Relaxed point defects in ScGeSe (P4/nmm)

Each is one defect in a periodic cell, named by the atoms that it adds and removes. Nearby atoms may have rearranged, and its site needn't be the most stable one. Unless it was free, the lattice is the bulk crystal's, which may come from another functional.

One Sc vacancy (Ge16Sc15Se16), relaxed in r2SCAN:
47
Lattice="-7.3972 -7.3972 0 0 7.3972 8.6052 -14.7944 14.7944 17.2104" pbc="T T T"
Sc -6.473 -2.826 2.457
Sc -2.722 0.925 2.457
Se -8.328 -4.617 3.194
Se -4.637 -0.911 3.233
Se -2.774 4.623 5.425
Se -6.473 0.925 5.468
Sc -8.33 -0.933 6.156
Sc -4.615 2.782 6.156
Ge -11.994 0.925 8.597
Ge -8.343 0.925 8.607
Ge -10.163 2.749 8.6
Ge -6.473 2.795 8.607
Ge -8.297 4.615 8.6
Ge -4.649 4.615 8.6
Ge -6.473 6.446 8.597
Ge -2.766 6.498 8.6
Sc -6.473 8.322 10.983
Sc -10.171 4.623 11.072
Sc -13.87 4.675 11.062
Sc -10.223 8.322 11.062
Se -12.014 6.466 11.799
Se -8.308 6.486 11.838
Se -8.308 10.158 11.838
Se -4.637 10.158 11.838
Se -13.87 4.62 13.953
Se -10.168 8.322 13.953
Se -10.171 12.02 14.03
Se -13.87 8.322 14.085
Sc -15.708 6.484 14.739
Sc -12.031 6.484 14.739
Sc -12.031 10.16 14.739
Sc -8.33 10.179 14.762
Ge -19.396 8.322 17.212
Ge -15.745 8.322 17.202
Ge -17.577 10.146 17.205
Ge -13.87 10.197 17.202
Ge -15.694 12.029 17.205
Ge -12.046 12.029 17.205
Ge -13.87 13.848 17.212
Ge -10.179 13.895 17.205
Sc -17.568 12.02 19.677
Se -19.411 10.177 20.405
Se -15.725 13.863 20.405
Se -21.267 12.024 22.558
Se -17.571 15.719 22.558
Sc -15.708 17.557 23.344
Sc -19.409 13.862 23.367
